Relaxed structures: amorphous SiO2/HfO2 with an oxide layer of 75% Ti and 25% Nd

Each slab has the added oxide between SiO2 below and HfO2 above. Learned potentials melted, quenched and relaxed it. DFT then relaxed only its middle, for up to 12 steps.

A slab (Hf24Nd2O111Si24Ti6), relaxed in r2SCAN:
167
Lattice="10.5 0 0 0 10.5 0 0 0 29" pbc="T T F"
O 7.79 6.24 5.236
O 10.41 6.859 5.226
O 4.939 6.402 5.288
O 6.233 4.165 5.461
O 9.533 4.225 5.567
O 2.525 7.428 5.611
O 0.733 9.463 5.598
O 2.498 0.951 5.776
Si 6.339 5.727 5.791
Si 9.263 5.832 5.819
O 10.414 1.648 5.883
O 7.831 2.153 5.858
Si 0.988 7.881 5.947
O 5.089 1.95 6.02
Si 1.001 0.464 6.224
Si 6.422 2.822 6.329
Si 9.294 2.764 6.292
Si 3.802 6.824 6.403
Si 3.625 1.691 6.688
O 2.949 3.075 7.175
O 3.467 5.588 7.437
O 6.349 5.993 7.398
O 9.305 6.053 7.443
O 4.55 7.909 7.368
O 0.857 7.606 7.549
O 0.977 0.293 7.83
O 1.061 4.887 7.786
O 3.947 0.714 7.921
O 9.174 3.035 7.916
O 6.599 3.22 7.916
O 7.126 8.416 7.873
Si 2.572 4.368 8.049
Si 5.906 7.375 8.103
Si 0.24 6.236 8.179
O 9.079 9.995 8.562
O 6.504 0.295 8.666
Si 7.905 3.385 8.893
Si 7.565 9.588 8.892
Si 4.952 0.438 9.137
Si 0.087 10.329 9.144
O 7.846 4.947 9.463
O 2.835 4.16 9.592
O 5.632 7.161 9.699
O 0.336 6.433 9.781
O 0.734 9.05 9.939
O 4.604 9.537 9.873
O 10.438 0.912 10.335
O 4.827 1.568 10.285
O 8.008 2.831 10.439
O 7.198 9.097 10.43
Si 5.662 8.522 10.581
Si 0.754 7.679 10.778
Si 7.973 4.421 10.997
O 2.154 7.18 11.441
Nd 2.078 4.618 11.575
O 0.509 3.057 11.702
O 9.28 5.082 11.65
Si 10.404 1.61 11.813
Si 4.766 1.762 11.873
O 10.061 7.62 11.92
O 6.774 4.677 12.034
O 4.291 3.313 12.089
O 5.137 8.348 12.088
O 8.932 1.459 12.524
O 3.607 0.896 12.594
O 6.207 1.524 12.559
O 4.031 5.913 12.617
Si 9.624 6.261 12.685
Ti 3.579 7.781 12.812
O 0.879 0.805 12.911
Ti 5.207 4.639 12.925
O 2.391 9.157 13.047
Si 2.331 0.222 13.324
Si 7.589 1.311 13.412
O 0.461 5.734 13.482
O 8.351 6.34 13.683
O 2.406 4.032 13.981
O 7.555 10.355 14.121
O 7.569 2.402 14.626
O 4.131 7.896 14.607
O 4.997 4.295 14.729
O 2.333 0.536 14.943
O 0.131 3.171 15.007
Ti 0.924 4.793 14.977
Si 3.469 4.062 15.238
O 9.549 7.987 15.37
Ti 0.833 1.575 15.5
Ti 8.402 6.518 15.463
Hf 8.47 9.52 15.65
O 10.039 0.34 15.824
O 7.024 7.966 15.824
O 2.687 5.342 15.994
O 3.264 2.741 16.073
O 9.993 5.526 16.07
Ti 5.175 8.053 16.057
O 7.169 5.233 16.164
Hf 7.34 2.999 16.475
Nd 3.453 0.818 17.191
O 4.875 6.727 17.152
O 1.118 1.765 17.285
O 4.859 9.398 17.338
O 5.75 2.299 17.363
O 8.595 1.813 17.563
O 8.527 9.617 17.696
O 1.354 4.33 17.873
O 1.433 9.81 17.854
Hf 10.171 0.395 18.047
O 8.288 4.221 17.992
O 4.839 4.595 18.142
Hf 10.126 5.48 18.125
Hf 3.068 5.645 18.125
Hf 6.619 5.683 18.176
O 8.603 6.827 18.278
O 1.027 6.858 18.458
O 3.299 2.057 19.139
O 3.363 7.347 19.196
O 6.416 7.316 19.315
Hf 4.912 8.7 19.34
Hf 1.516 3.031 19.376
Hf 5.158 2.974 19.362
Hf 8.184 8.525 19.364
Hf 1.617 8.563 19.352
Hf 8.468 2.832 19.477
O 10.299 1.768 19.575
O 6.766 1.937 19.795
O 10.124 9.456 19.751
O 10.15 4.403 19.862
O 6.682 4.516 19.87
O 2.944 4.559 19.867
O 6.643 9.727 19.864
O 3.251 9.799 19.858
O 1.421 3.311 21.501
O 4.918 3.309 21.501
O 8.419 3.31 21.502
O 1.417 8.56 21.502
O 4.92 8.56 21.504
O 8.419 8.56 21.504
O 1.421 0.585 21.697
O 4.922 0.585 21.696
O 8.419 0.584 21.701
O 1.423 5.836 21.694
O 4.919 5.835 21.697
O 8.42 5.833 21.7
Hf 3.17 4.721 21.986
Hf 6.669 4.722 21.985
Hf 10.171 4.721 21.985
Hf 3.17 9.972 21.986
Hf 6.67 9.971 21.99
Hf 10.17 9.971 21.988
Hf 1.421 2.058 23.084
Hf 4.921 2.056 23.084
Hf 8.42 2.056 23.086
Hf 1.422 7.305 23.084
Hf 4.92 7.306 23.086
Hf 8.421 7.306 23.086
O 3.171 0.909 23.51
O 6.669 0.909 23.515
O 10.171 0.908 23.511
O 3.17 3.349 23.457
O 6.666 3.348 23.456
O 10.171 3.348 23.455
O 3.171 6.158 23.513
O 6.668 6.159 23.51
O 10.173 6.156 23.51
O 3.166 8.599 23.456
O 6.669 8.598 23.462
O 10.17 8.596 23.459

A slab (Hf24Nd2O111Si24Ti6), relaxed in r2SCAN:
167
Lattice="10.5 0 0 0 10.5 0 0 0 29" pbc="T T F"
O 7.074 5.351 5.23
O 8.519 3.264 5.301
O 4.987 6.878 5.39
O 9.658 9.838 5.422
O 0.181 1.954 5.57
O 0.359 4.674 5.582
O 10.15 7.222 5.593
O 5.812 2.971 5.668
O 3.707 4.437 5.705
O 2.232 6.563 5.66
O 7.643 7.976 5.671
Si 7.146 3.866 5.899
Si 6.57 6.749 5.881
Si 9.993 3.36 5.993
Si 3.713 6.039 6.053
Si 9.18 8.419 6.098
Si 0.029 0.477 6.221
Si 0.732 6.16 6.162
O 3.584 1.677 6.313
Si 4.358 3.107 6.402
O 1.559 10.446 6.43
Si 2.772 0.63 7.272
O 7.267 3.893 7.523
O 6.54 6.491 7.469
O 9.819 3.483 7.604
O 9.779 0.637 7.666
O 3.912 6.239 7.657
O 9.44 8.628 7.717
O 0.684 6.24 7.792
O 3.672 9.899 7.873
O 4.418 3.445 7.972
O 2.139 1.494 8.5
Si 8.556 4.02 8.478
Si 5.299 6.483 8.481
Si 9.726 9.904 8.742
O 8.817 5.601 8.801
Si 10.337 6.104 9.145
O 5.209 7.963 9.109
Si 4.066 9.083 9.202
O 5.561 5.289 9.512
O 0.703 9.966 9.51
Si 4.72 3.888 9.571
O 2.708 8.285 9.643
O 8.375 3.176 9.819
O 8.509 10.031 9.753
Si 1.409 1.104 9.902
O 0.037 7.573 9.853
O 0.099 1.954 10.18
O 0.467 5.069 10.206
O 4.629 10.229 10.153
Si 1.277 8.509 10.282
O 3.348 4.29 10.362
O 5.537 2.924 10.624
Si 9.293 2.529 10.989
O 2.235 0.69 11.164
Si 8.149 10.256 11.333
O 8.441 1.318 11.63
O 6.65 9.852 11.742
Si 5.049 10.183 11.71
Si 0.315 4.873 11.829
O 1.275 8.705 11.84
O 9.72 3.68 12.035
Si 3.255 4.676 11.972
O 9.109 9.271 12.143
Si 5.375 2.628 12.284
O 3.645 6.201 12.336
O 4.823 1.109 12.362
O 1.724 4.351 12.41
O 4.155 9.037 12.408
O 10.415 6.261 12.517
O 4.212 3.651 12.767
Ti 1.625 10.463 12.9
Ti 10.174 8.05 13.019
O 0.267 1.048 13.149
O 6.171 7.382 13.21
O 6.577 2.679 13.354
Ti 4.375 7.521 13.439
O 2.808 0.41 14.111
O 0.544 9.224 14.091
O 8.821 7.711 14.212
Ti 6.98 8.561 14.418
O 7.574 10.423 14.727
Hf 9.717 0.352 14.817
O 3.067 7.571 14.928
O 5.239 8.769 14.998
O 8.896 2.179 15.235
Hf 6.871 1.985 15.272
O 4.777 5.627 15.393
O 4.774 2.17 15.463
Hf 2.896 1.427 15.802
O 8.888 5.102 15.822
O 0.601 6.804 15.832
O 0.769 1.209 15.904
Ti 9.22 6.829 15.9
O 2.562 3.372 15.98
Si 1.999 7.611 16.149
O 7.211 7.715 16.058
Nd 0.123 3.493 16.202
O 6.706 3.663 16.441
Hf 4.636 3.965 16.436
Hf 5.058 7.315 16.443
O 9.648 9.596 16.399
O 1.832 9.078 16.763
O 6.394 1.113 17.32
O 2.844 6.729 17.334
O 2.539 0.967 17.733
O 8.969 6.669 17.713
Nd 7.695 9.822 17.697
Hf 0.638 10.423 17.748
O 6.001 5.878 17.753
O 9.377 1.136 17.9
Hf 7.828 4.797 17.875
O 5.35 8.455 18.074
O 9.633 3.731 18.221
O 4.508 3.153 18.338
O 2.081 4.044 18.797
O 10.424 9.073 18.985
Hf 5.95 1.912 19.135
Hf 2.424 5.903 19.145
O 7.443 3.288 19.178
Hf 2.64 2.187 19.332
Ti 9.169 2.174 19.328
Hf 6.06 7.163 19.406
Hf 9.445 7.49 19.477
O 7.653 8.465 19.493
O 0.734 1.31 19.628
O 7.708 0.883 19.805
O 7.735 5.93 19.796
O 0.612 6.265 19.827
O 4.244 1.037 19.885
O 4.247 6.152 19.872
O 2.444 2.122 21.485
O 5.95 2.118 21.485
O 9.447 2.121 21.488
O 2.444 7.372 21.487
O 5.949 7.369 21.482
O 9.45 7.37 21.482
O 2.448 4.843 21.682
O 5.948 4.841 21.675
O 9.448 4.842 21.684
O 2.447 10.094 21.684
O 5.949 10.091 21.678
O 9.447 10.093 21.679
Hf 0.696 0.708 21.971
Hf 4.198 0.706 21.967
Hf 7.698 0.708 21.969
Hf 0.698 5.958 21.971
Hf 4.198 5.957 21.966
Hf 7.698 5.956 21.965
Hf 2.448 3.37 23.071
Hf 5.947 3.371 23.068
Hf 9.447 3.37 23.075
Hf 2.446 8.621 23.072
Hf 5.948 8.619 23.068
Hf 9.447 8.62 23.068
O 0.697 2.076 23.446
O 4.197 2.074 23.44
O 7.698 2.075 23.444
O 0.695 7.325 23.445
O 4.199 7.323 23.441
O 7.699 7.325 23.438
O 0.698 4.518 23.498
O 4.199 4.516 23.493
O 7.694 4.518 23.495
O 0.695 9.768 23.496
O 4.198 9.765 23.495
O 7.696 9.767 23.495

A slab (Hf24Nd2O111Si24Ti6), relaxed in r2SCAN:
167
Lattice="10.5 0 0 0 10.5 0 0 0 29" pbc="T T F"
O 1.726 0.815 5.224
O 8.563 4.352 5.277
O 9.904 9.843 5.345
O 4.494 1.259 5.423
O 8.873 7.211 5.357
O 7.326 1.817 5.548
O 9.898 2.016 5.582
O 2.766 3.223 5.605
O 5.592 3.574 5.829
Si 0.227 0.651 5.886
Si 2.967 1.622 5.916
Si 8.208 5.837 5.933
O 6.58 5.995 5.886
Si 8.563 2.838 5.963
Si 5.797 2.002 6.09
O 1.761 5.754 6.109
Si 9.53 8.482 6.172
Si 2.728 4.519 6.559
Si 5.654 4.928 6.694
O 0.451 7.987 6.726
O 4.114 5.325 6.82
Si 1.43 6.865 7.261
O 8.553 8.902 7.386
O 0.432 0.506 7.502
O 2.876 1.287 7.51
O 8.64 5.703 7.504
O 8.455 3.114 7.577
O 5.712 1.647 7.661
O 2.737 7.598 7.891
O 2.188 3.916 7.974
O 6.353 4.644 8.141
Si 7.969 4.474 8.351
Si 1.719 0.686 8.485
O 0.811 6.047 8.513
O 6.681 10.021 8.804
Si 8.082 9.222 8.883
O 2.029 9.75 9.029
Si 6.055 0.962 9.059
Si 1.37 4.647 9.161
O 0.036 3.758 9.361
Si 2.588 8.306 9.355
O 9.072 10.43 9.448
O 1.658 1.612 9.794
O 8.198 4.376 9.949
O 4.702 0.759 9.987
O 4.057 8.611 10.018
O 7.122 1.65 10.066
O 7.883 8.211 10.157
O 1.631 7.632 10.408
O 2.258 4.548 10.498
Si 8.492 0.902 10.619
Si 9.543 3.706 10.604
Si 4.521 9.863 10.892
O 9.362 2.159 11.104
Nd 2.996 2.55 11.181
Si 7.397 8.899 11.582
O 5.871 9.394 11.596
O 8.223 10.304 11.825
O 10.112 4.543 11.863
O 3.546 10.468 12.044
O 4.943 3.983 12.33
Nd 1.356 7.196 12.507
O 3.39 6.379 12.664
O 7.538 7.817 12.771
Si 3.926 5.003 13.166
O 2.697 3.895 13.504
O 7.964 4.766 13.514
O 1.683 9.225 13.457
Si 2.861 10.261 13.551
Ti 9.764 4.421 13.691
O 2.361 1.346 13.756
O 7.226 1.931 13.773
Hf 6.394 3.734 13.8
O 10.205 2.681 14.157
O 0.319 5.849 14.17
Si 7.471 7.984 14.395
O 4.909 5.235 14.462
Si 2.728 2.683 14.623
O 6.993 9.536 14.645
O 3.994 9.886 14.665
Ti 7.848 0.748 14.964
O 4.304 2.44 15.03
O 8.854 7.54 14.978
O 9.544 10.367 15.034
O 6.222 7.402 15.333
O 9.608 4.416 15.839
O 1.802 3.067 15.892
O 6.484 3.96 15.873
Ti 10.173 2.752 15.991
Hf 5.281 9.325 16.021
Hf 10.17 6.511 16.062
O 6.266 0.726 16.158
Ti 5.235 5.944 16.296
O 0.604 8.353 16.317
Si 10.339 9.809 16.344
O 8.553 1.77 16.492
Ti 5.206 2.977 16.564
O 4.016 7.269 16.561
O 0.955 0.406 16.866
O 4.129 4.434 16.893
O 1.357 5.94 17.248
O 8.827 6.431 17.482
O 3.72 9.609 17.625
O 9.183 9.767 17.566
O 0.285 3.012 17.84
O 6.347 9.44 17.929
Hf 7.452 0.698 18.023
Hf 2.06 4.122 17.976
O 6.049 6.05 18.035
Hf 2.531 7.496 17.973
O 6.117 2.324 18.096
O 3.254 2.379 18.297
Hf 2.277 0.448 18.424
O 3.209 5.625 18.917
O 1.327 8.909 18.918
Hf 8.055 6.347 19.168
O 8.93 1.076 19.397
Hf 5.043 9.356 19.488
Hf 10.001 9.636 19.494
Hf 4.86 2.229 19.637
Hf 9.911 2.949 19.631
O 8.644 4.447 19.643
Ti 4.9 6.003 19.623
O 3.81 7.774 19.562
O 9.089 7.943 19.789
O 3.78 0.452 19.853
O 0.984 0.773 19.939
O 1.187 4.008 19.922
O 6.301 0.674 19.956
O 5.485 4.243 19.967
O 6.309 7.53 20.036
O 10.34 2.474 21.644
O 10.338 5.976 21.646
O 10.337 9.474 21.645
O 5.09 2.474 21.651
O 5.088 5.977 21.651
O 5.086 9.475 21.651
O 2.369 2.475 21.844
O 7.617 2.476 21.848
O 2.366 5.975 21.845
O 7.615 5.978 21.849
O 2.365 9.475 21.845
O 7.615 9.476 21.848
Hf 1.254 0.726 22.128
Hf 6.504 0.726 22.136
Hf 1.256 4.223 22.129
Hf 6.505 4.226 22.135
Hf 1.253 7.725 22.129
Hf 6.502 7.726 22.138
Hf 3.84 2.474 23.235
Hf 9.092 2.475 23.232
Hf 3.838 5.974 23.235
Hf 9.091 5.976 23.232
Hf 3.837 9.475 23.235
Hf 9.091 9.475 23.232
O 5.135 0.725 23.608
O 10.386 0.726 23.6
O 5.135 4.224 23.605
O 10.387 4.223 23.6
O 5.134 7.725 23.61
O 10.386 7.726 23.603
O 2.693 0.726 23.658
O 7.945 0.726 23.661
O 2.694 4.225 23.659
O 7.947 4.228 23.66
O 2.693 7.725 23.657
O 7.946 7.727 23.661

A slab (Hf24Nd2O111Si24Ti6), relaxed in r2SCAN:
167
Lattice="10.5 0 0 0 10.5 0 0 0 29" pbc="T T F"
O 9.453 1.031 5.263
O 2.692 1.472 5.275
O 0.976 9.902 5.255
O 3.424 9.337 5.448
O 3.265 4.152 5.498
O 4.354 6.725 5.521
O 9.105 8.671 5.462
O 8.498 3.562 5.644
Si 9.963 10.041 5.774
O 0.69 3.065 5.893
O 5.934 4.643 5.933
Si 2.359 10.477 5.87
Si 2.338 2.895 6.026
O 8.193 6.123 5.988
Si 9.647 2.476 6.058
Si 4.397 5.188 6.136
Si 4.208 8.184 6.268
Si 7.524 4.675 6.373
O 5.645 8.907 6.547
Si 8.807 7.499 6.595
O 9.979 10.101 7.397
O 2.252 0.192 7.502
O 10.143 7.243 7.458
O 9.347 2.107 7.621
O 2.799 2.696 7.582
O 3.351 7.867 7.621
O 7.481 0.161 7.748
O 3.961 5.355 7.704
O 7.769 8.031 7.702
Si 6.704 9.219 7.732
O 7.533 4.379 7.959
Si 9.003 0.622 8.178
Si 2.952 1.328 8.447
Si 3.072 6.487 8.457
O 1.5 6.109 8.59
O 4.458 0.77 8.71
Si 0.391 7.196 8.925
O 5.854 8.996 9.087
O 5.442 3.133 9.28
Si 6.724 4.181 9.383
O 1.289 8.46 9.511
O 9.149 0.512 9.757
O 2.133 1.696 9.79
Si 5.009 10.175 9.76
O 3.458 6.951 9.969
O 6.276 5.532 10.208
O 10.153 6.483 10.198
O 7.46 3.11 10.447
O 0.503 3.91 10.419
O 6.139 0.58 10.497
Si 6.064 2.201 10.525
Si 2.661 8.312 10.451
O 3.685 9.575 10.461
Si 1.312 2.556 10.891
Si 0.177 5.3 11.224
Si 9.508 0.563 11.325
O 0.28 1.51 11.55
Si 5.777 5.945 11.748
O 5.126 2.351 11.826
O 9.851 9.543 11.812
O 2.189 8.172 11.963
O 2.292 3.062 12.054
O 5.331 7.421 12.138
O 9.435 5.135 12.242
O 1.418 5.635 12.246
O 8.312 1.11 12.267
O 4.694 4.819 12.345
O 6.976 5.53 12.771
O 8.418 7.622 12.948
Si 5.139 3.382 13.042
Si 8.45 5.986 13.173
Si 9.533 8.777 13.197
Ti 2.377 4.342 13.341
Ti 2.017 7.626 13.645
O 6.484 3.044 13.879
O 0.279 8.021 13.854
Ti 7.899 0.793 14.022
O 3.921 3.259 14.111
O 6.324 0.102 14.181
Nd 5.561 8.459 14.175
O 3.262 8.92 14.241
O 9.035 9.88 14.289
O 2.826 6.046 14.366
O 1.526 3.646 14.735
O 8.703 5.693 14.735
O 2.118 0.748 15.607
O 8.283 1.767 15.666
Hf 2.899 2.668 15.899
Hf 6.559 2.78 15.859
O 6.989 7.729 15.904
O 1.775 7.907 16.002
Ti 2.8 9.573 15.973
Ti 2.99 6.229 16.247
O 6.624 4.67 16.331
Ti 7.893 6.255 16.289
O 4.485 7.171 16.276
O 4.805 1.871 16.377
O 4.507 9.711 16.62
O 3.719 4.52 16.665
Nd 10.373 0.952 16.986
O 9.328 6.622 17.427
O 1.632 2.576 17.521
O 9.598 9.474 17.699
O 1.707 9.695 17.731
O 1.744 6.21 17.774
O 6.864 9.799 17.834
Hf 5.616 8.092 17.858
O 6.444 2.685 18.03
O 6.842 6.321 18.029
Hf 0.388 7.923 17.974
Hf 5.384 0.719 18.165
Hf 5.426 4.757 18.209
O 4.461 6.536 18.774
O 9.043 1.241 18.897
O 3.708 1.246 19.082
O 4.513 9.34 19.066
O 8.983 4.406 19.226
O 3.785 4.136 19.279
Hf 8.225 9.704 19.322
Hf 2.289 2.738 19.405
Hf 7.91 2.78 19.499
Hf 2.681 5.955 19.503
Hf 8.285 6.285 19.47
Hf 2.666 9.918 19.485
O 9.5 7.913 19.645
O 1.694 7.96 19.765
O 6.873 8.058 19.807
O 6.63 0.9 19.911
O 6.516 4.511 19.934
O 1.335 0.966 19.959
O 1.346 4.47 19.979
O 2.591 2.728 21.568
O 7.842 2.727 21.57
O 2.591 6.222 21.566
O 7.84 6.224 21.571
O 2.59 9.727 21.564
O 7.839 9.725 21.569
O 0.063 2.73 21.764
O 5.313 2.723 21.758
O 0.061 6.226 21.762
O 5.313 6.22 21.763
O 0.062 9.727 21.764
O 5.311 9.721 21.76
Hf 1.176 7.976 22.048
Hf 1.177 0.978 22.05
Hf 6.428 0.973 22.051
Hf 1.181 4.478 22.052
Hf 6.431 4.472 22.051
Hf 6.427 7.972 22.051
Hf 3.84 9.721 23.149
Hf 3.845 2.721 23.151
Hf 9.094 2.727 23.155
Hf 3.842 6.219 23.152
Hf 9.093 6.224 23.155
Hf 9.09 9.725 23.154
O 2.547 0.973 23.523
O 7.797 0.975 23.526
O 2.55 4.476 23.527
O 7.799 4.475 23.528
O 2.546 7.977 23.519
O 7.795 7.978 23.526
O 4.989 0.972 23.573
O 10.239 0.977 23.576
O 4.992 4.468 23.577
O 10.242 4.478 23.581
O 4.987 7.97 23.575
O 10.238 7.974 23.577

A slab (Hf24Nd2O111Si24Ti6), relaxed in r2SCAN:
167
Lattice="10.5 0 0 0 10.5 0 0 0 29" pbc="T T F"
O 9.097 1.572 5.247
O 8.231 4.339 5.336
O 7.171 6.848 5.338
O 8.261 9.441 5.393
O 0.413 10.182 5.637
Si 9.341 0.075 5.899
Si 8.939 3.014 6.039
O 5.529 4.785 6.008
Si 7.1 5.345 6.018
Si 7.196 8.347 6.025
O 5.653 8.899 6.043
O 3.192 10.084 5.988
O 5.599 0.946 6.222
O 2.897 3.779 6.461
O 10.487 3.394 6.55
Si 4.717 10.113 6.608
Si 1.708 10.411 6.62
O 1.726 1.472 7.059
O 7.702 2.66 7.063
Si 1.526 3.075 7.124
Si 4.393 4.19 7.066
Si 6.295 1.896 7.36
O 9.164 0.213 7.516
O 7.541 5.536 7.577
O 7.702 8.119 7.555
O 5.116 2.912 7.762
O 1.435 9.415 7.877
O 4.487 10.1 8.217
O 4.138 5.215 8.299
Si 7.386 6.855 8.521
O 6.744 0.899 8.552
O 1.603 3.578 8.657
Si 8.28 0.438 8.837
O 5.848 6.997 9.02
Si 1.58 9.943 9.454
Si 4.919 5.799 9.561
O 1.417 1.06 9.655
O 8.959 1.52 9.814
O 8.354 6.606 9.804
O 8.107 9.631 9.78
Si 4.425 10.038 9.818
Si 1.436 2.665 10.018
O 2.977 9.389 10.051
O 5.897 4.651 10.157
O 0.531 9.245 10.443
O 4.375 0.991 10.477
O 5.608 9.21 10.51
O 3.942 6.407 10.635
O 2.779 3.006 10.843
O 0.093 3.067 10.889
Si 7.109 9.435 11.045
Si 9.125 2.371 11.171
O 7.823 3.365 11.313
Si 8.681 6.923 11.362
Si 6.306 3.911 11.513
Si 3.847 2.014 11.598
O 10.237 7.162 11.552
O 7.673 8.12 11.812
Si 0.814 8.334 11.758
O 5.225 2.823 11.974
O 2.226 7.65 11.97
O 7.111 0.145 12.108
Si 3.539 6.752 12.158
O 8.44 5.785 12.508
O 9.188 1.689 12.659
O 6.118 4.947 12.779
O 4.721 7.69 12.854
O 3.212 1.659 13.003
O 3.373 5.43 12.991
O 0.558 9.22 13.082
Si 7.273 5.654 13.63
Ti 7.838 0.529 13.756
O 1.011 4.496 13.944
Nd 3.294 3.638 14.2
Nd 9.66 3.233 14.439
Ti 5.428 8.32 14.357
O 9.067 9.922 14.435
O 7.049 7.038 14.49
Si 10.356 8.921 14.508
O 10.055 7.29 14.584
O 6.363 9.946 14.642
O 3.857 9.678 14.714
O 7.446 1.992 14.828
O 7.77 4.665 14.835
O 2.247 7.366 14.807
Ti 1.107 5.843 15.087
O 5.129 4.792 15.526
O 4.844 2.218 15.586
Ti 6.33 3.419 15.767
Ti 2.674 8.727 15.814
O 0.816 9.265 15.796
O 10.468 1.928 15.927
Ti 8.626 6.766 15.89
O 4.767 7.735 15.932
Hf 5.038 0.329 15.964
O 2.501 5.096 16.034
O 10.091 5.291 16.107
O 8.819 8.353 16.567
Hf 4.169 5.848 16.978
O 3.591 10.077 17.217
O 6.492 3.475 17.483
O 8.197 6.047 17.534
O 2.983 7.526 17.507
O 6.135 10.181 17.622
Hf 10.446 1.8 17.838
O 1.069 3.569 17.927
O 1.043 0.028 17.95
O 0.421 7.022 18.027
O 5.667 6.859 18.076
Hf 10.123 8.991 18.064
Hf 4.795 8.659 18.229
O 9.009 0.347 18.278
O 9.045 3.207 18.322
Hf 10.067 5.074 18.269
O 3.386 5.187 18.738
O 3.448 1.832 19.117
Hf 7.352 6.801 19.328
Hf 2.017 7.082 19.322
O 8.559 8.528 19.257
Hf 7.366 10.369 19.286
Hf 2.404 0.154 19.378
Hf 2.397 3.496 19.396
Hf 7.354 3.588 19.368
O 3.413 8.817 19.646
O 6.632 1.713 19.794
O 8.719 5.282 19.772
O 6.125 8.742 19.828
O 0.866 8.759 19.816
O 0.97 1.767 19.852
O 6.174 5.145 19.89
O 1.005 5.277 19.854
O 2.131 3.488 21.482
O 7.381 3.482 21.488
O 2.13 6.986 21.486
O 7.38 6.986 21.487
O 2.128 10.484 21.481
O 7.38 10.491 21.488
O 4.853 3.485 21.681
O 10.103 3.487 21.679
O 4.854 6.985 21.681
O 10.101 6.986 21.68
O 4.853 10.487 21.677
O 10.101 10.485 21.677
Hf 0.717 1.736 21.963
Hf 5.97 1.736 21.973
Hf 0.718 5.237 21.969
Hf 5.967 5.235 21.971
Hf 0.718 8.736 21.967
Hf 5.967 8.737 21.968
Hf 3.381 3.484 23.069
Hf 8.633 3.485 23.072
Hf 3.382 6.984 23.07
Hf 8.632 6.985 23.071
Hf 3.381 10.484 23.067
Hf 8.633 10.486 23.071
O 2.087 1.737 23.436
O 2.087 5.236 23.444
O 7.338 5.237 23.444
O 2.087 8.74 23.442
O 7.337 8.739 23.442
O 4.528 1.733 23.495
O 7.338 1.739 23.451
O 9.781 1.735 23.492
O 4.529 5.234 23.495
O 9.779 5.236 23.495
O 4.528 8.735 23.492
O 9.779 8.736 23.495
